Relaxed surfaces of IrSc2O6 (P321)

Miller indices refer to the conventional cell with roughly a = 8.7 Å, c = 4.8 Å. A slab's termination, or an adsorbate's site, needn't be the most stable one. Unless it was free, the lattice is the bulk crystal's, which may come from another functional.

A (10-11) slab (18 Ir, 108 O and 36 Sc atoms), relaxed in r2SCAN:
162
Lattice="8.7339 0 0 0 17.89 0 0 0 27.0684" pbc="T T F"
O 1.674 14.966 7.238
O 1.286 11.073 7.33
O 7.332 10.764 7.506
O 2.905 1.8 7.551
O 8.405 5.998 7.672
Sc 1.647 13.123 7.685
O 4.342 14.951 7.787
Sc 2.672 16.329 8.175
Sc 7.31 7.598 8.342
O 0.067 8.811 8.674
O 5.665 8.752 8.665
Ir 0.058 10.767 8.671
O 1.232 17.74 8.697
O 4.263 17.75 8.737
Sc 1.252 1.966 8.764
O 1.481 4.006 8.775
O 0.059 12.748 8.836
Ir 4.179 1.8 8.911
O 4.368 3.634 8.892
O 2.973 8.483 8.911
Sc 5.836 10.883 8.911
O 5.879 12.941 8.916
O 7.289 17.428 8.923
O 7.495 3.748 8.961
O 3.101 12.746 8.994
Ir 8.705 5.109 9.29
Ir 4.426 14.106 9.413
Sc 3.119 5.105 9.664
O 1.442 6.334 9.833
Sc 7.51 14.028 9.768
O 7.405 6.459 9.939
O 3.031 15.358 9.939
O 4.534 6.564 10.028
O 5.855 15.269 10.019
O 5.693 1.578 10.069
Ir 4.347 8.502 10.112
O 1.398 10.532 10.072
O 7.384 10.674 10.126
O 0.157 15.523 10.071
Ir 8.669 17.458 10.128
O 8.644 1.516 10.217
O 2.785 1.769 10.152
O 4.335 10.446 10.232
Sc 5.656 17.299 10.232
Sc 1.358 8.359 10.268
Sc 7.16 2.867 10.893
Sc 2.81 11.751 10.939
O 8.693 4.328 11.114
O 4.313 13.254 11.188
O 5.824 8.447 11.426
O 1.408 17.398 11.448
O 5.753 4.31 11.539
O 2.982 4.396 11.511
Sc 6.101 6.391 11.521
O 3.053 8.362 11.525
Sc 1.716 15.333 11.524
O 7.368 17.309 11.531
O 1.384 13.244 11.574
O 7.34 13.296 11.589
O 8.685 8.466 11.795
O 4.29 17.408 11.792
Sc 7.157 9.953 12.049
Sc 2.737 0.959 12.137
Sc 1.252 4.488 12.674
O 1.315 2.327 12.775
O 4.284 2.321 12.769
O 5.673 11.25 12.82
O 8.673 11.255 12.837
Sc 5.616 13.396 12.753
O 7.288 2.13 12.881
Ir 4.36 4.245 12.884
O 4.503 6.16 12.923
O 2.915 11.055 12.936
Ir 0.001 13.167 12.935
O 1.467 6.5 12.994
O 0.138 15.092 12.953
O 5.827 15.43 13.026
O 7.428 6.333 13.111
O 3.057 15.285 13.097
Ir 0.025 7.647 13.534
Sc 3.194 7.647 13.534
Ir 4.408 16.592 13.534
Sc 7.57 16.592 13.534
O 3.057 0.01 13.972
O 7.428 8.962 13.957
O 5.827 17.754 14.043
O 0.138 0.203 14.115
Ir 0.001 2.128 14.134
O 2.915 4.24 14.132
O 1.467 8.795 14.074
O 4.503 9.134 14.146
O 5.673 4.045 14.248
O 8.673 4.039 14.232
Ir 4.36 11.05 14.184
O 7.288 13.165 14.187
Sc 5.616 1.899 14.316
O 1.315 12.968 14.293
O 4.284 12.973 14.299
Sc 1.252 10.807 14.395
Sc 2.737 14.336 14.931
Sc 7.157 5.342 15.02
O 8.685 6.828 15.274
O 4.29 15.777 15.276
O 7.34 1.999 15.479
O 1.384 2.051 15.495
O 3.053 6.933 15.543
Sc 6.101 8.904 15.548
O 5.753 10.985 15.529
O 7.368 15.876 15.538
Sc 1.716 17.852 15.545
O 5.824 6.848 15.643
O 2.982 10.899 15.557
O 1.408 15.787 15.62
O 4.313 2.041 15.881
O 8.693 10.967 15.955
Sc 2.81 3.544 16.13
Sc 7.16 12.427 16.176
O 4.335 4.849 16.836
Sc 1.358 6.936 16.801
Sc 5.656 15.885 16.837
O 7.384 4.621 16.943
O 2.785 13.525 16.916
O 8.644 13.779 16.851
Ir 8.669 15.727 16.941
O 5.855 0.026 17.049
O 1.398 4.763 16.996
Ir 4.347 6.793 16.957
O 4.534 8.731 17.04
O 5.693 13.717 16.999
O 0.157 17.662 16.997
O 7.405 8.836 17.129
O 3.031 17.827 17.13
O 1.442 8.96 17.236
Sc 7.51 1.267 17.3
Sc 3.119 10.19 17.404
Ir 4.426 1.189 17.656
Ir 8.705 10.186 17.779
O 3.101 2.548 18.074
O 7.495 11.546 18.107
O 7.289 15.756 18.145
O 5.879 2.354 18.153
O 0.059 2.547 18.232
Sc 5.836 4.411 18.157
O 2.973 6.812 18.157
O 4.368 11.66 18.176
Ir 4.179 13.495 18.157
O 1.481 11.289 18.293
Sc 1.252 13.328 18.304
O 4.263 15.435 18.331
Ir 0.058 4.527 18.397
O 0.067 6.483 18.394
O 5.665 6.543 18.404
O 1.232 15.445 18.371
Sc 7.31 7.697 18.726
Sc 2.672 16.856 18.893
O 4.342 0.344 19.281
Sc 1.647 2.172 19.383
O 8.405 9.297 19.397
O 2.905 13.495 19.518
O 7.332 4.531 19.563
O 1.286 4.222 19.739
O 1.674 0.328 19.83

A (10-11) slab (18 Ir, 108 O and 36 Sc atoms), relaxed in r2SCAN with the first 66 atoms held:
162
Lattice="8.7339 0 0 0 17.89 0 0 0 26.7675" pbc="T T F"
O 8.621 1.761 11.242
O 4.254 10.706 11.242
O 5.771 1.749 11.543
O 3.014 1.823 11.496
Sc 6.115 3.824 11.515
O 3.014 5.824 11.535
O 5.771 5.899 11.488
O 1.404 10.694 11.543
O 7.381 10.768 11.496
Sc 1.748 12.769 11.515
O 1.404 14.844 11.488
O 7.381 14.769 11.535
O 8.621 5.886 11.789
O 4.254 14.831 11.789
Sc 7.139 7.434 12.06
Sc 2.772 16.379 12.06
Sc 1.309 1.906 12.726
Sc 5.676 10.851 12.726
O 5.674 8.706 12.812
O 8.683 8.712 12.794
O 1.307 17.651 12.812
O 4.316 17.657 12.794
Ir 4.367 1.69 12.859
O 4.506 3.608 12.919
O 2.921 8.503 12.941
Ir 0 10.635 12.859
O 0.139 12.553 12.919
O 7.288 17.448 12.941
O 1.441 3.942 13.016
O 5.808 12.887 13.016
O 7.406 3.776 13.121
O 3.039 12.721 13.121
Ir 0 5.098 13.534
Sc 3.19 5.098 13.534
Ir 4.367 14.043 13.534
Sc 7.557 14.043 13.534
O 7.406 6.42 13.947
O 3.039 15.365 13.947
O 2.921 1.694 14.128
O 1.441 6.254 14.052
O 4.506 6.589 14.149
O 7.288 10.639 14.128
O 5.808 15.199 14.052
O 0.139 15.534 14.149
Ir 4.367 8.506 14.21
Ir 0 17.451 14.21
O 5.674 1.49 14.256
O 8.683 1.485 14.274
Sc 1.309 8.29 14.343
O 1.307 10.435 14.256
O 4.316 10.43 14.274
Sc 5.676 17.235 14.343
Sc 7.139 2.762 15.009
Sc 2.772 11.707 15.009
O 8.621 4.31 15.28
O 4.254 13.255 15.28
O 3.014 4.372 15.534
O 5.771 8.448 15.526
O 7.381 13.317 15.534
O 1.404 17.393 15.526
O 5.771 4.298 15.581
Sc 6.115 6.373 15.553
O 3.014 8.374 15.572
O 1.404 13.243 15.581
Sc 1.748 15.318 15.553
O 7.381 17.319 15.572
O 6.584 3.428 7.094
O 2.217 12.373 7.094
O 1.286 8.557 7.39
O 5.653 17.502 7.39
O 7.347 8.176 7.518
O 2.98 17.121 7.518
O 3.954 2.55 7.642
O 8.321 11.496 7.643
Sc 5.762 1.682 7.661
Sc 1.396 10.627 7.661
O 8.642 3.358 7.794
O 4.275 12.303 7.794
Sc 7.204 4.969 8.205
Sc 2.837 13.914 8.205
O 0.077 6.193 8.621
O 4.444 15.138 8.621
O 5.642 6.166 8.706
Ir 0.052 8.131 8.701
O 1.275 15.111 8.706
Ir 4.419 17.076 8.701
O 2.96 5.817 8.94
Sc 5.832 8.263 8.896
O 7.327 14.762 8.941
Sc 1.465 17.208 8.896
O 7.316 1.327 9.044
O 1.395 1.366 8.956
O 2.949 10.272 9.044
O 5.762 10.311 8.956
O 4.443 1.044 9.123
O 0.076 9.989 9.123
Ir 8.713 2.555 9.435
Ir 4.346 11.5 9.435
Sc 3.115 2.618 9.511
Sc 7.482 11.563 9.511
O 7.406 3.926 9.932
O 3.039 12.871 9.932
O 1.416 3.721 10.015
O 5.783 12.666 10.015
O 4.539 4.006 10.131
Ir 4.33 5.927 10.145
O 1.399 7.876 10.116
O 7.352 8.001 10.128
O 0.172 12.951 10.131
Ir 8.697 14.872 10.145
O 5.766 16.821 10.116
O 2.985 16.946 10.128
O 4.29 7.883 10.203
O 8.657 16.828 10.203
Sc 1.316 5.784 10.263
Sc 5.683 14.729 10.263
Sc 7.149 0.213 10.92
Sc 2.782 9.158 10.92
Sc 2.924 0.874 15.995
O 0.076 8.431 16.002
Sc 7.291 9.819 15.995
O 4.443 17.376 16.001
O 4.302 2.257 16.634
O 8.669 11.202 16.634
Sc 1.399 4.459 16.715
Sc 5.766 13.404 16.715
O 7.045 1.917 17.04
Ir 4.371 4.195 16.951
O 2.678 10.862 17.04
Ir 0.004 13.14 16.951
O 1.639 2.225 17.142
O 4.606 6.187 17.111
O 7.419 6.414 17.101
O 6.006 11.17 17.142
O 0.239 15.132 17.112
O 3.052 15.359 17.101
O 1.456 6.391 17.279
O 5.823 15.336 17.279
Sc 3.153 7.542 17.366
Sc 7.52 16.487 17.366
Ir 0.009 1.814 17.787
Ir 0.033 7.643 17.837
Ir 4.376 10.759 17.787
Ir 4.4 16.588 17.837
O 8.603 3.782 18.048
O 4.236 12.727 18.048
O 2.987 4.196 18.137
O 7.354 13.141 18.138
O 3.427 0.259 18.202
Sc 5.285 1.696 18.17
O 7.794 9.204 18.203
Sc 0.917 10.64 18.171
O 8.674 0.113 18.297
O 4.307 9.058 18.297
O 1.578 8.677 18.408
O 5.945 17.623 18.408
O 5.669 3.759 18.533
Sc 7.213 5.074 18.535
O 1.302 12.703 18.533
Sc 2.845 14.019 18.534
O 8.368 6.647 19.371
O 4 15.592 19.371

A (01-11) slab (18 Ir, 108 O and 36 Sc atoms, net moment 4 μB), relaxed in r2SCAN:
162
Lattice="8.7339 0 0 0 17.89 0 0 0 27.8315" pbc="T T F"
O 4.512 2.803 7.334
O 0.689 11.332 7.548
O 2.883 8.567 8.271
Sc 2.361 10.503 8.329
O 7.469 17.364 8.31
O 7.333 13.342 8.401
O 2.885 4.513 8.538
O 1.454 17.723 8.547
O 5.765 8.814 8.577
O 0.099 4.821 8.817
O 5.612 4.763 8.754
Sc 2.776 6.513 8.803
O 1.32 13.605 8.812
O 4.534 13.73 8.8
Sc 7.196 15.385 8.763
Ir 4.474 3.323 8.989
Ir 0.107 12.258 9.092
Sc 1.375 3.234 9.244
Sc 5.783 12.145 9.265
O 2.994 1.988 9.421
O 4.101 10.936 9.384
O 7.42 10.917 9.452
O 8.59 1.873 9.615
Ir 8.697 17.841 9.633
Ir 4.324 8.908 9.702
O 5.65 2.24 9.8
O 1.399 11.048 9.933
O 8.674 15.866 9.936
Sc 2.989 0.027 9.999
O 4.257 6.967 9.994
O 1.343 6.833 10.086
O 7.347 6.835 10.094
Sc 7.335 8.942 10.094
O 3.024 15.747 10.063
O 5.773 15.708 10.068
Ir 8.672 5.525 10.534
Ir 4.345 14.453 10.52
Sc 5.637 5.622 10.678
Sc 1.317 14.588 10.7
O 4.182 4.177 10.839
O 8.576 13.087 10.869
O 1.289 4.178 11.014
O 7.283 4.326 11.043
O 5.695 13.084 11.015
O 1.347 0.084 11.087
O 7.339 0.149 11.054
O 2.969 9.164 11.09
O 5.702 9.156 11.142
O 2.947 13.27 11.061
Sc 7.162 2.218 11.26
O 4.489 0.057 11.455
O 0.084 9.029 11.542
Sc 2.766 11.226 11.495
Sc 1.733 7.703 11.949
Sc 6.135 16.63 11.918
O 0.103 6.318 12.31
O 4.496 15.24 12.291
Sc 2.835 4.073 12.387
Sc 7.175 12.997 12.471
O 7.414 15.13 12.548
O 2.912 1.985 12.625
O 3.017 6.211 12.552
O 5.787 6.344 12.642
O 1.449 15.259 12.649
O 7.275 10.948 12.728
O 5.672 2.195 12.764
O 8.647 2.198 12.772
O 4.301 11.145 12.875
O 1.294 11.165 12.885
Sc 1.294 0.634 13.052
Sc 5.66 9.595 13.146
Ir 4.36 0.856 13.189
Ir 8.711 9.802 13.305
O 7.358 8.517 13.748
O 3.001 17.46 13.676
O 5.767 17.552 13.743
O 1.395 8.621 13.795
O 8.613 17.254 13.833
Ir 4.362 6.396 13.916
Sc 7.552 6.396 13.916
O 4.236 8.318 13.877
Ir 0.013 15.341 13.916
Sc 3.221 15.341 13.916
O 1.395 4.171 14.037
O 4.236 4.474 13.955
O 8.613 13.427 13.999
O 7.358 4.275 14.083
O 5.767 13.13 14.088
O 3.001 13.222 14.156
Ir 8.711 2.99 14.526
Ir 4.36 11.936 14.642
Sc 5.66 3.197 14.686
Sc 1.294 12.158 14.78
O 1.294 1.626 14.947
O 4.301 1.647 14.957
O 7.275 1.844 15.104
O 5.672 10.597 15.068
O 8.647 10.593 15.06
O 5.787 6.448 15.189
O 2.912 10.807 15.207
O 1.449 15.423 15.182
O 3.017 6.581 15.279
O 7.414 15.552 15.283
Sc 2.835 8.719 15.444
Sc 7.175 17.685 15.36
O 0.103 6.474 15.521
O 4.496 15.442 15.54
Sc 1.733 5.089 15.883
Sc 6.135 14.052 15.914
Sc 2.766 1.565 16.337
O 0.084 3.763 16.289
O 4.489 12.735 16.377
Sc 7.162 10.573 16.571
O 2.969 3.628 16.742
O 5.702 3.636 16.689
O 1.347 12.708 16.744
O 7.283 8.466 16.789
O 1.289 8.614 16.818
O 7.339 12.643 16.778
O 2.947 17.412 16.771
O 5.695 17.598 16.817
O 4.182 8.615 16.993
O 8.576 17.595 16.963
Sc 1.317 16.094 17.132
Sc 5.637 7.17 17.154
Ir 8.672 7.266 17.297
Ir 4.345 16.229 17.311
Sc 7.335 3.85 17.737
O 1.343 5.959 17.745
O 7.347 5.957 17.738
O 4.257 5.825 17.838
Sc 2.989 12.765 17.832
O 3.024 14.935 17.769
O 5.773 14.974 17.764
O 1.399 1.744 17.899
O 8.674 14.816 17.896
O 5.65 10.552 18.031
Ir 4.324 3.884 18.13
O 8.59 10.919 18.217
Ir 8.697 12.841 18.199
O 4.101 1.856 18.447
O 7.42 1.875 18.379
O 2.994 10.803 18.411
Sc 5.783 0.647 18.567
Sc 1.375 9.558 18.588
Ir 0.107 0.534 18.74
Ir 4.474 9.469 18.843
Sc 2.776 6.279 19.029
O 0.099 7.971 19.015
O 4.534 16.952 19.032
O 1.32 17.076 19.02
O 5.612 8.029 19.077
Sc 7.196 15.297 19.069
O 5.765 3.978 19.254
O 2.885 8.279 19.293
O 1.454 12.959 19.285
O 7.333 17.34 19.431
Sc 2.361 2.289 19.503
O 7.469 13.317 19.522
O 2.883 4.224 19.56
O 0.689 1.46 20.284
O 4.512 9.989 20.497

A (0001) slab (12 Ir, 72 O and 24 Sc atoms, net moment 0.2 μB), relaxed in r2SCAN with the first 63 atoms held:
108
Lattice="8.7339 0 0 -4.367 7.5638 0 0 0 33.7525" pbc="T T F"
O 3.014 1.682 11.977
O 5.771 1.769 11.977
O 1.307 4.127 11.965
O 4.316 4.113 11.977
O -1.446 4.368 11.965
O 0.139 6.632 11.965
O -0.113 1.598 12.225
O 3.039 6.666 12.225
O -2.926 6.863 12.225
Ir 0 0 13.28
Sc 3.19 0 13.28
Sc -1.595 2.762 13.28
Sc 2.772 4.802 13.28
O 1.441 0.701 14.335
O 7.406 0.897 14.335
O 4.254 5.965 14.335
O 4.506 0.932 14.596
O 2.921 3.196 14.596
O 5.674 3.436 14.596
O -0.051 3.451 14.583
O 1.404 5.795 14.583
O -1.353 5.882 14.583
Sc 6.115 0 15.668
Sc 1.309 2.268 15.668
Ir 4.367 2.521 15.671
Ir 0 5.043 15.665
Sc -3.058 5.296 15.668
O 1.307 4.127 16.74
O -1.446 4.368 16.74
O 0.139 6.632 16.74
O 3.014 1.682 16.752
O 5.771 1.769 16.752
O 4.316 4.113 16.752
O -0.113 1.598 17
O 3.039 6.666 17
O -2.926 6.863 17
Ir 0 0 18.055
Sc 3.19 0 18.055
Sc -1.595 2.762 18.055
Sc 2.772 4.802 18.055
O 1.441 0.701 19.111
O 7.406 0.897 19.111
O 4.254 5.965 19.111
O 4.506 0.932 19.371
O 2.921 3.196 19.371
O 5.674 3.436 19.371
O -0.051 3.451 19.359
O 1.404 5.795 19.359
O -1.353 5.882 19.359
Sc 6.115 0 20.443
Sc 1.309 2.268 20.443
Ir 4.367 2.521 20.446
Ir 0 5.043 20.44
Sc -3.058 5.296 20.443
O 3.014 1.682 21.527
O 5.771 1.769 21.527
O 1.307 4.127 21.515
O 4.316 4.113 21.527
O -1.446 4.368 21.515
O 0.139 6.632 21.515
O -0.113 1.598 21.775
O 3.039 6.666 21.775
O -2.926 6.863 21.775
O -0.36 1.607 7.355
O 3.155 6.449 7.355
O -2.795 7.072 7.355
Ir 0 0 8.242
Sc -1.456 2.564 8.832
Sc 2.874 5.02 8.832
Sc -1.418 7.543 8.832
O 7.341 0.739 9.502
O 1.336 0.837 9.502
O 4.423 5.988 9.502
O 4.501 0.938 9.723
O 2.929 3.197 9.723
O 5.671 3.429 9.723
O 0.007 3.441 9.768
O -1.39 5.837 9.768
O 1.383 5.849 9.768
Sc 6.094 0.012 10.937
Sc 1.331 2.28 10.937
Ir 4.367 2.521 10.873
Ir 0 5.043 10.919
Sc 5.676 5.271 10.937
Ir 0 0 22.834
Sc -1.577 2.771 22.842
Sc 2.756 4.812 22.842
Sc -1.178 7.544 22.842
O 1.426 0.663 23.936
O 7.447 0.903 23.936
O 4.228 5.997 23.936
O 4.465 0.925 24.115
O 2.936 3.234 24.115
O 5.7 3.404 24.115
O -0.132 3.466 24.187
O 1.432 5.716 24.187
O -1.299 5.946 24.187
Sc 5.955 0.019 25.031
Sc 1.406 2.397 25.031
Sc 5.74 5.148 25.031
Ir 4.367 2.521 25.347
Ir 0 5.043 25.402
O 5.733 1.695 26.24
O 2.968 1.751 26.24
O 4.399 4.118 26.24
O 1.118 3.957 26.35
O -1.499 4.617 26.35
O 0.381 6.553 26.35

A (11-20) slab (18 Ir, 108 O and 36 Sc atoms), relaxed in r2SCAN with the first 54 atoms held:
162
Lattice="9.5503 0 0 0 15.1276 0 0 0 26.9772" pbc="T T F"
Sc 0 4.802 11.817
Sc 4.775 4.802 11.817
Sc 0 10.326 11.817
Sc 4.775 10.326 11.817
O 3.46 3.196 11.966
O 8.235 3.196 11.966
O 1.315 11.932 11.966
O 6.091 11.932 11.966
O 1.303 1.682 12.059
O 6.078 1.682 12.059
O 1.055 6.666 12.084
O 5.83 6.666 12.084
O 3.72 8.461 12.084
O 8.495 8.461 12.084
O 3.472 13.446 12.059
O 8.247 13.446 12.059
Sc 0 0 12.234
Sc 4.775 0 12.234
O 3.72 5.965 13.298
O 8.495 5.965 13.298
O 1.055 9.162 13.298
O 5.83 9.162 13.298
Ir 2.385 2.521 13.412
Ir 7.16 2.521 13.412
O 1.303 4.113 13.361
O 6.078 4.113 13.361
Ir 0 7.564 13.412
Ir 4.775 7.564 13.412
O 3.472 11.015 13.361
O 8.247 11.015 13.361
Ir 2.39 12.606 13.412
Ir 7.166 12.606 13.412
O 3.46 0.932 13.551
O 8.235 0.932 13.551
O 1.315 14.196 13.551
O 6.091 14.196 13.551
O 3.46 3.436 14.719
O 8.235 3.436 14.719
Sc 2.388 5.296 14.721
Sc 7.163 5.296 14.721
Sc 2.388 9.832 14.721
Sc 7.163 9.832 14.721
O 1.315 11.691 14.719
O 6.091 11.691 14.719
O 1.303 1.769 14.816
O 6.078 1.769 14.816
O 3.472 13.358 14.816
O 8.247 13.358 14.816
O 1.055 6.863 14.853
O 5.83 6.863 14.853
O 3.72 8.265 14.853
O 8.495 8.265 14.853
Sc 2.388 0 15.16
Sc 7.163 0 15.16
O 1.273 4.53 7.499
O 6.048 4.53 7.499
O 3.502 10.597 7.499
O 8.277 10.597 7.499
O 4.056 1.169 7.66
O 8.831 1.169 7.66
O 0.719 13.958 7.66
O 5.495 13.959 7.66
O 3.472 6.034 7.767
O 8.247 6.034 7.767
O 1.304 9.094 7.767
O 6.079 9.094 7.767
Sc 0 7.564 8.09
Sc 4.775 7.564 8.09
Sc 0.297 2.935 8.249
Sc 5.072 2.935 8.249
Sc 4.479 12.192 8.249
Sc 9.254 12.192 8.249
Ir 0 0 8.904
Ir 4.775 0 8.904
Ir 2.346 5.114 8.926
Ir 7.121 5.114 8.926
Ir 2.429 10.013 8.926
Ir 7.204 10.013 8.926
O 1.363 1.394 8.958
O 6.138 1.394 8.958
O 3.328 3.475 8.95
O 8.103 3.475 8.95
O 1.447 11.653 8.95
O 6.222 11.653 8.95
O 3.412 13.734 8.958
O 8.187 13.734 8.958
O 1.27 6.684 9.261
O 6.045 6.684 9.261
O 3.506 8.444 9.261
O 8.281 8.444 9.261
O 1.111 4.004 10.106
O 5.886 4.004 10.106
O 3.664 11.124 10.106
O 8.439 11.124 10.106
Sc 2.451 2.224 10.415
Sc 7.226 2.224 10.415
Sc 2.325 12.904 10.415
Sc 7.1 12.904 10.415
O 3.883 0.854 10.461
O 8.658 0.854 10.461
O 3.361 5.724 10.485
O 8.136 5.724 10.485
O 1.414 9.404 10.485
O 6.189 9.404 10.485
O 0.892 14.274 10.461
O 5.667 14.274 10.461
Sc 2.388 7.564 10.849
Sc 7.163 7.564 10.849
Sc 0.063 2.804 16.097
Sc 4.838 2.804 16.097
Sc 4.712 12.324 16.097
Sc 9.487 12.324 16.097
O 1.43 4.301 16.35
O 6.205 4.301 16.349
O 3.345 10.827 16.349
O 8.12 10.827 16.35
O 3.435 5.96 16.419
O 8.21 5.96 16.419
O 1.34 9.168 16.419
O 6.115 9.168 16.419
O 3.595 0.962 16.607
O 8.37 0.962 16.607
Sc 0 7.564 16.592
Sc 4.775 7.564 16.592
O 1.18 14.166 16.607
O 5.955 14.166 16.607
O 0.975 1.618 17.646
O 5.75 1.618 17.646
O 3.738 3.567 17.637
O 8.514 3.567 17.637
O 1.037 11.56 17.637
O 5.812 11.56 17.637
O 3.8 13.51 17.646
O 8.575 13.51 17.646
Ir 2.477 5.016 17.844
Ir 7.252 5.016 17.844
Ir 2.299 10.112 17.844
Ir 7.074 10.112 17.844
Ir 0 0 17.912
Ir 4.775 0 17.912
O 1.242 6.555 17.964
O 6.017 6.555 17.964
O 3.533 8.572 17.964
O 8.308 8.572 17.964
Sc 2.654 2.148 18.475
Sc 7.429 2.148 18.476
Sc 2.121 12.979 18.476
Sc 6.896 12.979 18.475
O 1.688 3.872 19.083
O 6.463 3.872 19.083
O 3.087 11.256 19.083
O 7.862 11.256 19.083
O 3.441 5.884 19.216
O 8.216 5.884 19.216
Sc 2.387 7.564 19.205
Sc 7.163 7.564 19.205
O 1.334 9.244 19.216
O 6.109 9.244 19.216
O 3.669 0.651 19.269
O 8.444 0.651 19.269
O 1.106 14.477 19.269
O 5.881 14.477 19.269
